Relaxed structures from a DFT study of O at the Σ5 (001) twist grain boundary in fcc Rh

They can include metastable forms and reference structures, such as a clean host or a free molecule. Learned potentials proposed many of the starting structures, and made any amorphous part.

A periodic cell (ORh150), relaxed in r2SCAN with the first 20 atoms held:
151
Lattice="6.0093 6.0093 0 -6.0093 6.0093 0 -1.7949 2.9904 29.013" pbc="T T T"
Rh 1.199 3.612 0.053
Rh 1.199 9.621 0.053
Rh -1.803 6.61 1.849
Rh 4.206 6.611 1.849
Rh 0.623 1.818 2.097
Rh -0.586 4.186 2.097
Rh -4.228 5.393 2.096
Rh 1.781 5.392 2.096
Rh 0.623 7.827 2.097
Rh -3.02 9.035 2.098
Rh 2.989 9.035 2.098
Rh -0.586 10.195 2.097
Rh -1.814 4.178 28.816
Rh -4.18 5.386 28.814
Rh -3.021 7.82 28.818
Rh 2.988 7.82 28.818
Rh -5.389 9.029 28.817
Rh 0.62 9.029 28.817
Rh -1.814 10.187 28.816
Rh -4.18 11.394 28.814
Rh -1.205 2.408 3.907
Rh 1.204 3.622 3.946
Rh -2.399 4.84 3.907
Rh 3.611 4.839 3.909
Rh -0.013 6.029 3.909
Rh -3.595 7.223 3.91
Rh 2.417 7.221 3.907
Rh -1.205 8.416 3.909
Rh 1.205 9.63 3.947
Rh -0.01 12.038 3.909
Rh 0.601 1.829 5.816
Rh -0.607 4.242 5.818
Rh -4.201 5.448 5.819
Rh 1.809 5.447 5.816
Rh -1.802 6.639 5.816
Rh 4.211 6.646 5.812
Rh 0.6 7.837 5.816
Rh -2.995 9.044 5.817
Rh 3.015 9.045 5.817
Rh -0.605 10.251 5.817
Rh -1.196 2.453 7.711
Rh 1.198 3.656 7.714
Rh -2.402 4.848 7.718
Rh 0.008 6.052 7.709
Rh -3.599 7.264 7.715
Rh 2.411 7.267 7.709
Rh -1.193 8.456 7.705
Rh 1.206 9.663 7.713
Rh -2.406 10.867 7.702
Rh 0.001 12.069 7.711
Rh -0.591 4.272 9.624
Rh -4.208 5.466 9.603
Rh 1.806 5.483 9.603
Rh -1.793 6.667 9.593
Rh 4.2 6.674 9.601
Rh -5.407 7.882 9.611
Rh 0.621 7.867 9.603
Rh -3.006 9.092 9.593
Rh 3.003 9.075 9.626
Rh -0.595 10.28 9.59
Rh -1.172 2.483 11.53
Rh 1.2 3.712 11.528
Rh -2.436 4.892 11.516
Rh 0.003 6.111 11.512
Rh -3.502 7.34 11.451
Rh 2.416 7.258 11.534
Rh -1.165 8.509 11.472
Rh 1.219 9.686 11.529
Rh -2.424 10.887 11.505
Rh -0.093 12.045 11.471
O -4.824 6.751 12.798
Rh -0.71 4.428 13.327
Rh -2.925 9.119 13.338
Rh 4.219 6.681 13.385
Rh -1.784 6.759 13.377
Rh 0.603 7.905 13.384
Rh 3.069 9.005 13.361
Rh -0.612 10.258 13.367
Rh 1.814 5.465 13.6
Rh -5.453 8.357 13.733
Rh -4.095 5.228 13.799
Rh -1.204 8.347 15.438
Rh -1.284 2.299 15.539
Rh 0.018 4.702 15.678
Rh -2.38 5.887 15.674
Rh -4.781 7.049 15.716
Rh 1.214 7.101 15.662
Rh -3.653 9.51 15.665
Rh 2.369 9.512 15.715
Rh 0.013 10.741 15.706
Rh -2.418 11.888 15.659
Rh -1.798 4.094 17.514
Rh 1.798 5.306 17.529
Rh -0.595 6.527 17.495
Rh -2.989 7.717 17.499
Rh 3.004 7.695 17.526
Rh -5.429 8.911 17.506
Rh 0.583 8.905 17.514
Rh -1.81 10.104 17.494
Rh -0.615 12.523 17.52
Rh -4.196 5.298 17.558
Rh -1.2 2.314 19.419
Rh -0.009 4.724 19.411
Rh -2.394 5.93 19.412
Rh -4.808 7.132 19.415
Rh 1.195 7.126 19.424
Rh -1.206 8.327 19.408
Rh -3.606 9.52 19.408
Rh 2.409 9.511 19.424
Rh -0.008 10.729 19.415
Rh -2.402 11.927 19.418
Rh -1.807 4.137 21.308
Rh -4.206 5.337 21.307
Rh 1.801 5.336 21.312
Rh -0.599 6.54 21.313
Rh -3.007 7.739 21.307
Rh 3.005 7.733 21.31
Rh 0.599 8.946 21.309
Rh -5.41 8.951 21.307
Rh -1.807 10.144 21.305
Rh -0.594 12.548 21.311
Rh 0.005 4.752 23.206
Rh -2.403 5.949 23.204
Rh -4.807 7.162 23.204
Rh 1.203 7.161 23.205
Rh -7.217 8.357 23.201
Rh -1.207 8.356 23.201
Rh -3.605 9.559 23.203
Rh 2.406 9.559 23.202
Rh 0.007 10.761 23.204
Rh -2.401 11.957 23.204
Rh -1.793 4.167 25.098
Rh -4.208 5.377 25.097
Rh -0.6 6.57 25.096
Rh -3.001 7.765 25.097
Rh 3.009 7.765 25.097
Rh -5.414 8.972 25.098
Rh 0.595 8.97 25.097
Rh -1.791 10.176 25.098
Rh -4.206 11.386 25.097
Rh -0.6 12.58 25.094
Rh -0.001 4.797 27.004
Rh -2.388 5.99 27.005
Rh -4.819 7.184 27.005
Rh 1.191 7.184 27.006
Rh -7.203 8.375 27.007
Rh -1.195 8.375 27.008
Rh -3.602 9.592 26.967
Rh 2.407 9.592 26.967
Rh -0.001 10.806 27.005
Rh -2.388 12 27.004

A periodic cell (ORh149), relaxed in r2SCAN with the first 20 atoms held:
150
Lattice="6.0093 6.0093 0 -6.0093 6.0093 0 -1.7949 2.9904 29.013" pbc="T T T"
Rh 1.199 3.612 0.053
Rh 1.199 9.621 0.053
Rh -1.803 6.61 1.849
Rh 4.206 6.611 1.849
Rh 0.623 1.818 2.097
Rh -0.586 4.186 2.097
Rh -4.228 5.393 2.096
Rh 1.781 5.392 2.096
Rh 0.623 7.827 2.097
Rh -3.02 9.035 2.098
Rh 2.989 9.035 2.098
Rh -0.586 10.195 2.097
Rh -1.814 4.178 28.816
Rh -4.18 5.386 28.814
Rh -3.021 7.82 28.818
Rh 2.988 7.82 28.818
Rh -5.389 9.029 28.817
Rh 0.62 9.029 28.817
Rh -1.814 10.187 28.816
Rh -4.18 11.394 28.814
Rh -1.219 2.386 3.917
Rh -2.411 4.816 3.919
Rh 3.599 4.813 3.921
Rh -0.024 6.005 3.918
Rh -3.605 7.201 3.919
Rh 2.403 7.199 3.92
Rh -1.216 8.393 3.915
Rh -0.024 12.019 3.919
Rh 1.192 3.601 3.953
Rh 1.192 9.611 3.953
Rh 0.577 1.786 5.833
Rh -0.634 4.196 5.831
Rh -4.227 5.408 5.833
Rh 1.783 5.402 5.839
Rh -1.822 6.597 5.833
Rh 4.184 6.598 5.835
Rh 0.579 7.793 5.827
Rh -3.015 8.999 5.831
Rh 2.988 9.002 5.833
Rh -0.629 10.205 5.831
Rh -1.232 2.387 7.733
Rh 1.165 3.587 7.732
Rh -2.456 4.795 7.739
Rh -0.036 5.981 7.739
Rh -3.627 7.213 7.737
Rh 2.374 7.198 7.736
Rh -1.217 8.39 7.739
Rh 1.163 9.598 7.732
Rh -2.439 10.793 7.734
Rh -0.029 12.001 7.733
Rh -0.638 4.197 9.631
Rh -4.248 5.381 9.639
Rh 1.763 5.386 9.634
Rh -1.853 6.586 9.635
Rh 4.161 6.572 9.637
Rh -5.44 7.784 9.632
Rh 0.558 7.799 9.637
Rh -3.054 8.997 9.643
Rh 2.948 8.995 9.635
Rh -0.641 10.202 9.643
Rh -1.253 2.372 11.461
Rh 1.152 3.593 11.539
Rh -2.461 4.778 11.543
Rh -0.028 5.989 11.533
Rh 2.366 7.155 11.541
Rh -1.257 8.405 11.519
Rh -0.064 11.981 11.541
Rh -3.684 7.163 11.559
Rh 1.163 9.605 11.579
Rh -2.46 10.823 11.572
Rh -1.834 6.604 13.344
Rh -5.553 7.762 13.346
Rh -0.653 4.186 13.361
Rh 0.531 7.811 13.353
Rh 3.036 8.868 13.36
Rh -3.083 8.951 13.354
Rh -0.728 10.211 13.404
Rh -4.226 5.342 13.588
Rh 1.749 5.401 13.551
O 4.32 7.353 14.099
Rh -1.156 8.414 15.421
Rh -2.317 11.937 15.357
Rh -1.077 2.54 15.534
Rh -4.692 7.201 15.624
Rh 1.299 7.225 15.624
Rh 0.103 10.839 15.647
Rh 0.088 4.873 15.652
Rh -2.35 5.998 15.663
Rh -3.561 9.647 15.651
Rh 2.439 9.663 15.662
Rh 3.085 7.819 17.445
Rh -1.741 10.242 17.437
Rh -0.538 12.631 17.45
Rh -1.734 4.217 17.492
Rh -4.14 5.427 17.517
Rh 1.907 5.446 17.462
Rh -0.536 6.645 17.47
Rh -2.929 7.841 17.471
Rh -5.344 9.036 17.473
Rh 0.652 9.018 17.471
Rh -1.14 2.41 19.372
Rh 0.06 4.823 19.372
Rh -2.336 6.038 19.386
Rh -4.753 7.238 19.377
Rh 1.263 7.228 19.372
Rh -1.14 8.431 19.379
Rh -3.536 9.633 19.376
Rh 2.464 9.617 19.376
Rh 0.043 10.828 19.372
Rh -2.337 12.037 19.369
Rh -1.753 4.218 21.273
Rh -4.157 5.414 21.271
Rh 1.852 5.421 21.278
Rh -0.547 6.625 21.278
Rh -2.963 7.821 21.276
Rh 3.055 7.816 21.276
Rh -5.36 9.032 21.275
Rh 0.649 9.029 21.275
Rh -1.757 10.23 21.281
Rh -0.546 12.63 21.28
Rh 0.043 4.817 23.18
Rh -2.366 6.01 23.178
Rh -4.771 7.222 23.18
Rh 1.239 7.225 23.182
Rh -7.177 8.42 23.175
Rh -1.171 8.421 23.178
Rh -3.569 9.621 23.178
Rh 2.443 9.62 23.176
Rh 0.045 10.823 23.18
Rh -2.364 12.021 23.182
Rh -1.766 4.211 25.08
Rh -4.181 5.418 25.08
Rh -0.575 6.614 25.078
Rh -2.976 7.806 25.078
Rh 3.036 7.808 25.078
Rh -5.39 9.014 25.081
Rh 0.621 9.014 25.082
Rh -1.768 10.219 25.081
Rh -4.181 11.429 25.08
Rh -0.574 12.622 25.078
Rh 0.012 4.818 26.996
Rh -2.374 6.011 26.996
Rh -4.804 7.205 26.995
Rh 1.206 7.205 26.995
Rh -7.193 8.398 26.998
Rh -1.183 8.398 26.996
Rh -3.59 9.612 26.957
Rh 2.419 9.613 26.957
Rh 0.012 10.828 26.997
Rh -2.375 12.021 26.996

A periodic cell (ORh149), relaxed in r2SCAN with the first 20 atoms held:
150
Lattice="6.0093 6.0093 0 -6.0093 6.0093 0 -1.7949 2.9904 29.013" pbc="T T T"
Rh 1.199 3.612 0.053
Rh 1.199 9.621 0.053
Rh -1.803 6.61 1.849
Rh 4.206 6.611 1.849
Rh 0.623 1.818 2.097
Rh -0.586 4.186 2.097
Rh -4.228 5.393 2.096
Rh 1.781 5.392 2.096
Rh 0.623 7.827 2.097
Rh -3.02 9.035 2.098
Rh 2.989 9.035 2.098
Rh -0.586 10.195 2.097
Rh -1.814 4.178 28.816
Rh -4.18 5.386 28.814
Rh -3.021 7.82 28.818
Rh 2.988 7.82 28.818
Rh -5.389 9.029 28.817
Rh 0.62 9.029 28.817
Rh -1.814 10.187 28.816
Rh -4.18 11.394 28.814
Rh -1.196 2.406 3.918
Rh -2.394 4.835 3.918
Rh 3.618 4.837 3.917
Rh -0.007 6.027 3.919
Rh -3.587 7.222 3.915
Rh 2.421 7.221 3.913
Rh -1.198 8.417 3.916
Rh -0.004 12.036 3.919
Rh 1.21 3.622 3.958
Rh 1.209 9.628 3.956
Rh 0.616 1.824 5.834
Rh -0.595 4.239 5.834
Rh -4.188 5.443 5.832
Rh 1.82 5.447 5.835
Rh -1.789 6.642 5.833
Rh 4.222 6.641 5.829
Rh 0.61 7.834 5.832
Rh -2.981 9.047 5.828
Rh 3.025 9.041 5.83
Rh -0.592 10.251 5.833
Rh -1.173 2.447 7.731
Rh 1.221 3.653 7.738
Rh -2.391 4.844 7.731
Rh 0.019 6.056 7.734
Rh -3.58 7.263 7.727
Rh 2.431 7.26 7.728
Rh -1.186 8.467 7.736
Rh 1.214 9.646 7.741
Rh -2.384 10.87 7.741
Rh 0.03 12.06 7.737
Rh -0.563 4.274 9.64
Rh -4.19 5.477 9.63
Rh 1.833 5.472 9.64
Rh -1.776 6.664 9.622
Rh 4.227 6.668 9.639
Rh -5.378 7.873 9.637
Rh 0.642 7.868 9.637
Rh -2.984 9.072 9.635
Rh 3.026 9.071 9.635
Rh -0.571 10.288 9.636
Rh -1.152 2.513 11.529
Rh -2.376 4.881 11.484
Rh 0.064 6.061 11.543
Rh -3.599 7.268 11.532
Rh -1.171 8.459 11.501
Rh 1.242 9.699 11.541
Rh -2.396 10.89 11.544
Rh 1.204 3.701 11.58
Rh 2.449 7.289 11.567
Rh 0.033 12.106 11.551
Rh -1.724 6.685 13.316
Rh -2.944 9.033 13.333
Rh -0.605 10.259 13.34
Rh 4.252 6.708 13.376
Rh 0.659 7.927 13.387
Rh -5.425 7.977 13.407
Rh 3.155 9.177 13.371
Rh -4.261 5.493 13.555
Rh 1.842 5.455 13.555
O -1.443 4.902 14.214
Rh -1.214 8.356 15.424
Rh -1.236 2.258 15.473
Rh 0.056 4.642 15.473
Rh -2.526 5.868 15.612
Rh 1.185 7.082 15.646
Rh -3.655 9.514 15.629
Rh -2.449 11.892 15.635
Rh -4.839 7.098 15.665
Rh 2.305 9.501 15.658
Rh -0.012 10.754 15.673
Rh -0.635 6.514 17.443
Rh -3.018 7.715 17.45
Rh -1.831 4.089 17.461
Rh -4.235 5.317 17.522
Rh 1.745 5.29 17.473
Rh 2.972 7.71 17.471
Rh -5.459 8.93 17.456
Rh 0.544 8.912 17.48
Rh -1.842 10.11 17.464
Rh -0.638 12.539 17.493
Rh -1.229 2.325 19.38
Rh -0.042 4.726 19.372
Rh -2.42 5.933 19.373
Rh -4.829 7.141 19.383
Rh 1.168 7.125 19.371
Rh -1.237 8.323 19.369
Rh -3.636 9.54 19.387
Rh 2.377 9.526 19.378
Rh -0.043 10.735 19.383
Rh -2.43 11.94 19.38
Rh -1.83 4.141 21.278
Rh -4.229 5.345 21.28
Rh 1.778 5.342 21.281
Rh -0.62 6.545 21.283
Rh -3.027 7.743 21.278
Rh 2.979 7.74 21.275
Rh 0.581 8.95 21.271
Rh -5.434 8.953 21.279
Rh -1.828 10.143 21.278
Rh -0.621 12.555 21.279
Rh -0.012 4.757 23.183
Rh -2.421 5.953 23.182
Rh -4.827 7.164 23.181
Rh 1.187 7.163 23.181
Rh -7.236 8.361 23.179
Rh -1.222 8.36 23.18
Rh -3.621 9.561 23.179
Rh 2.387 9.562 23.178
Rh -0.01 10.762 23.18
Rh -2.418 11.961 23.182
Rh -1.805 4.17 25.081
Rh -4.219 5.379 25.08
Rh -0.612 6.573 25.079
Rh -3.013 7.767 25.082
Rh 2.996 7.766 25.082
Rh -5.427 8.973 25.081
Rh 0.584 8.973 25.083
Rh -1.803 10.178 25.08
Rh -4.218 11.387 25.08
Rh -0.612 12.581 25.079
Rh -0.006 4.798 26.996
Rh -2.394 5.991 26.995
Rh -4.823 7.185 26.996
Rh 1.185 7.185 26.997
Rh -7.21 8.376 26.999
Rh -1.201 8.377 26.998
Rh -3.608 9.592 26.957
Rh 2.402 9.592 26.958
Rh -0.006 10.808 26.997
Rh -2.394 12 26.995

A periodic cell (ORh150), relaxed in r2SCAN with the first 20 atoms held:
151
Lattice="6.0093 6.0093 0 -6.0093 6.0093 0 -1.7949 2.9904 29.013" pbc="T T T"
Rh 1.199 3.612 0.053
Rh 1.199 9.621 0.053
Rh -1.803 6.61 1.849
Rh 4.206 6.611 1.849
Rh 0.623 1.818 2.097
Rh -0.586 4.186 2.097
Rh -4.228 5.393 2.096
Rh 1.781 5.392 2.096
Rh 0.623 7.827 2.097
Rh -3.02 9.035 2.098
Rh 2.989 9.035 2.098
Rh -0.586 10.195 2.097
Rh -1.814 4.178 28.816
Rh -4.18 5.386 28.814
Rh -3.021 7.82 28.818
Rh 2.988 7.82 28.818
Rh -5.389 9.029 28.817
Rh 0.62 9.029 28.817
Rh -1.814 10.187 28.816
Rh -4.18 11.394 28.814
Rh -1.203 2.378 3.907
Rh 1.206 3.595 3.948
Rh -2.397 4.81 3.91
Rh 3.611 4.809 3.91
Rh -0.01 6 3.909
Rh -3.591 7.195 3.908
Rh 2.419 7.195 3.91
Rh -1.203 8.387 3.905
Rh 1.206 9.605 3.946
Rh -0.01 12.009 3.91
Rh 0.606 1.772 5.815
Rh -0.605 4.184 5.817
Rh -4.2 5.394 5.82
Rh 1.811 5.392 5.819
Rh -1.796 6.586 5.817
Rh 4.213 6.586 5.816
Rh 0.607 7.782 5.815
Rh -2.989 8.986 5.814
Rh 3.016 8.99 5.816
Rh -0.602 10.192 5.815
Rh -1.186 2.373 7.706
Rh 1.208 3.57 7.711
Rh -2.408 4.773 7.708
Rh 0.007 5.975 7.711
Rh -3.591 7.183 7.713
Rh 2.413 7.181 7.709
Rh -1.185 8.376 7.71
Rh 1.201 9.582 7.722
Rh -2.394 10.774 7.704
Rh 0.011 11.983 7.715
Rh -0.59 4.165 9.596
Rh -4.196 5.362 9.617
Rh 1.831 5.363 9.588
Rh -1.797 6.56 9.613
Rh 4.211 6.565 9.594
Rh -5.392 7.761 9.607
Rh 0.617 7.767 9.619
Rh -2.993 8.967 9.613
Rh 3.005 8.965 9.603
Rh -0.595 10.182 9.617
Rh -1.194 2.335 11.474
Rh 1.215 3.558 11.479
Rh -2.396 4.722 11.489
Rh 0.058 5.936 11.475
Rh -3.6 7.136 11.53
Rh 2.413 7.15 11.521
Rh -1.2 8.363 11.497
Rh 1.213 9.578 11.527
Rh -2.407 10.786 11.515
Rh 0.019 11.968 11.523
Rh -0.567 4.08 13.334
Rh -1.656 6.381 13.261
Rh -5.417 7.756 13.346
Rh 0.594 7.802 13.338
Rh -3.093 9.089 13.34
Rh 4.238 6.574 13.36
Rh 3.037 8.934 13.366
Rh -0.615 10.162 13.352
Rh -4.221 5.318 13.576
Rh 1.783 5.428 13.619
O -2.381 7.634 14.517
Rh -1.221 2.441 15.406
Rh -0.029 4.893 15.641
Rh -1.065 8.603 15.574
Rh -2.511 5.988 15.684
Rh 1.231 7.243 15.668
Rh -4.854 7.278 15.705
Rh -3.673 9.743 15.688
Rh 2.365 9.662 15.656
Rh 0.015 10.938 15.656
Rh -2.427 12.063 15.683
Rh -1.825 4.255 17.482
Rh 1.784 5.47 17.536
Rh -0.612 6.674 17.5
Rh -3.019 7.886 17.521
Rh 3.009 7.876 17.505
Rh -5.45 9.075 17.5
Rh 0.596 9.075 17.519
Rh -1.808 10.279 17.522
Rh -0.622 12.692 17.509
Rh -4.229 5.457 17.555
Rh -1.212 2.448 19.421
Rh -0.025 4.849 19.404
Rh -2.402 6.061 19.405
Rh -4.822 7.268 19.411
Rh 1.192 7.269 19.409
Rh -1.211 8.462 19.411
Rh -3.618 9.661 19.413
Rh 2.416 9.66 19.425
Rh -0.014 10.86 19.421
Rh -2.407 12.069 19.413
Rh -1.808 4.247 21.311
Rh -4.21 5.448 21.308
Rh 1.792 5.445 21.305
Rh -0.601 6.651 21.309
Rh -3.01 7.842 21.304
Rh 2.995 7.843 21.307
Rh -5.415 9.055 21.305
Rh 0.593 9.057 21.306
Rh -1.818 10.251 21.308
Rh -0.603 12.653 21.312
Rh 0.001 4.834 23.202
Rh -2.405 6.032 23.205
Rh -4.811 7.244 23.204
Rh 1.197 7.244 23.204
Rh -7.221 8.438 23.2
Rh -1.211 8.44 23.2
Rh -3.611 9.639 23.202
Rh 2.4 9.642 23.201
Rh 0 10.845 23.202
Rh -2.411 12.037 23.204
Rh -1.795 4.224 25.097
Rh -4.21 5.432 25.096
Rh -0.603 6.627 25.095
Rh -3.004 7.82 25.095
Rh 3.004 7.82 25.094
Rh -5.418 9.027 25.097
Rh 0.591 9.028 25.097
Rh -1.795 10.233 25.096
Rh -4.21 11.441 25.098
Rh -0.604 12.635 25.093
Rh -0.002 4.826 27.006
Rh -2.389 6.018 27.003
Rh -4.82 7.211 27.004
Rh 1.189 7.21 27.005
Rh -7.206 8.404 27.005
Rh -1.197 8.405 27.005
Rh -3.604 9.618 26.966
Rh 2.405 9.618 26.966
Rh -0.002 10.836 27.005
Rh -2.388 12.028 27.005

A periodic cell (ORh150), relaxed in r2SCAN with the first 20 atoms held:
151
Lattice="6.0093 6.0093 0 -6.0093 6.0093 0 -1.7949 2.9904 29.013" pbc="T T T"
Rh 1.199 3.612 0.053
Rh 1.199 9.621 0.053
Rh -1.803 6.61 1.849
Rh 4.206 6.611 1.849
Rh 0.623 1.818 2.097
Rh -0.586 4.186 2.097
Rh -4.228 5.393 2.096
Rh 1.781 5.392 2.096
Rh 0.623 7.827 2.097
Rh -3.02 9.035 2.098
Rh 2.989 9.035 2.098
Rh -0.586 10.195 2.097
Rh -1.814 4.178 28.816
Rh -4.18 5.386 28.814
Rh -3.021 7.82 28.818
Rh 2.988 7.82 28.818
Rh -5.389 9.029 28.817
Rh 0.62 9.029 28.817
Rh -1.814 10.187 28.816
Rh -4.18 11.394 28.814
Rh -1.21 2.379 3.905
Rh 1.2 3.595 3.948
Rh -2.403 4.809 3.91
Rh 3.605 4.808 3.91
Rh -0.016 6.001 3.909
Rh -3.598 7.195 3.91
Rh 2.412 7.195 3.909
Rh -1.209 8.387 3.907
Rh 1.201 9.604 3.947
Rh -0.017 12.011 3.91
Rh 0.59 1.773 5.816
Rh -0.616 4.186 5.815
Rh -4.21 5.394 5.821
Rh 1.8 5.392 5.821
Rh -1.808 6.586 5.816
Rh 4.2 6.585 5.817
Rh 0.595 7.779 5.814
Rh -3.005 8.986 5.817
Rh 3.006 8.987 5.817
Rh -0.615 10.192 5.815
Rh -1.209 2.369 7.712
Rh 1.183 3.574 7.712
Rh -2.418 4.769 7.712
Rh -0.009 5.975 7.713
Rh -3.609 7.185 7.711
Rh 2.402 7.179 7.713
Rh -1.202 8.377 7.709
Rh 1.194 9.578 7.709
Rh -2.42 10.776 7.711
Rh -0.012 11.983 7.71
Rh -0.617 4.162 9.608
Rh -4.221 5.367 9.6
Rh 1.789 5.362 9.611
Rh -1.821 6.555 9.605
Rh 4.194 6.554 9.607
Rh -5.415 7.765 9.608
Rh 0.599 7.763 9.615
Rh -3.02 8.974 9.6
Rh 2.978 8.976 9.617
Rh -0.592 10.173 9.596
Rh -1.226 2.343 11.482
Rh 1.195 3.543 11.499
Rh -2.446 4.748 11.519
Rh -0.016 5.939 11.498
Rh -3.631 7.139 11.508
Rh 2.389 7.148 11.518
Rh -1.228 8.366 11.464
Rh 1.179 9.569 11.539
Rh -2.411 10.757 11.5
Rh 0.002 11.959 11.515
Rh -0.67 4.082 13.332
Rh -1.852 6.543 13.31
Rh 4.23 6.581 13.347
Rh -5.436 7.77 13.337
Rh 0.489 7.835 13.334
Rh 1.94 5.218 13.445
Rh -2.992 8.893 13.364
Rh 2.976 8.931 13.379
Rh -0.641 10.171 13.365
Rh -4.226 5.373 13.613
O 0.631 6.193 14.504
Rh -1.213 2.388 15.403
Rh -1.207 8.509 15.445
Rh -0.081 4.738 15.677
Rh -2.403 6.073 15.673
Rh -4.764 7.253 15.656
Rh -3.611 9.675 15.668
Rh 2.446 9.748 15.684
Rh 0.041 10.903 15.653
Rh -2.4 12.038 15.683
Rh 1.358 7.448 15.756
Rh -1.782 4.26 17.54
Rh -4.188 5.482 17.545
Rh 1.815 5.464 17.521
Rh -0.586 6.691 17.488
Rh -2.977 7.871 17.496
Rh 3.073 7.892 17.543
Rh -5.403 9.052 17.503
Rh 0.616 9.106 17.53
Rh -1.783 10.258 17.494
Rh -0.581 12.686 17.496
Rh -1.164 2.457 19.433
Rh 0.019 4.862 19.408
Rh -2.377 6.067 19.413
Rh -4.793 7.262 19.422
Rh 1.217 7.266 19.403
Rh -1.18 8.466 19.405
Rh -3.59 9.655 19.403
Rh 2.424 9.663 19.425
Rh 0.009 10.873 19.417
Rh -2.379 12.069 19.401
Rh -1.786 4.248 21.309
Rh -4.188 5.446 21.311
Rh 1.823 5.451 21.308
Rh -0.578 6.651 21.309
Rh -2.985 7.848 21.303
Rh 3.021 7.846 21.306
Rh -5.385 9.063 21.311
Rh 0.612 9.054 21.309
Rh -1.794 10.254 21.298
Rh -0.584 12.661 21.314
Rh 0.022 4.838 23.205
Rh -2.388 6.033 23.204
Rh -4.793 7.247 23.204
Rh 1.216 7.246 23.203
Rh -7.203 8.442 23.201
Rh -1.195 8.44 23.201
Rh -3.591 9.644 23.202
Rh 2.416 9.643 23.2
Rh 0.018 10.843 23.202
Rh -2.388 12.041 23.203
Rh -1.783 4.226 25.096
Rh -4.197 5.433 25.096
Rh -0.591 6.628 25.095
Rh -2.992 7.822 25.094
Rh 3.018 7.822 25.095
Rh -5.406 9.029 25.097
Rh 0.604 9.029 25.097
Rh -1.783 10.235 25.098
Rh -4.197 11.443 25.098
Rh -0.591 12.637 25.093
Rh 0.004 4.828 27.007
Rh -2.383 6.019 27.004
Rh -4.813 7.212 27.004
Rh 1.197 7.212 27.004
Rh -7.201 8.405 27.005
Rh -1.191 8.404 27.005
Rh -3.598 9.619 26.967
Rh 2.411 9.619 26.967
Rh 0.004 10.837 27.006
Rh -2.382 12.028 27.004
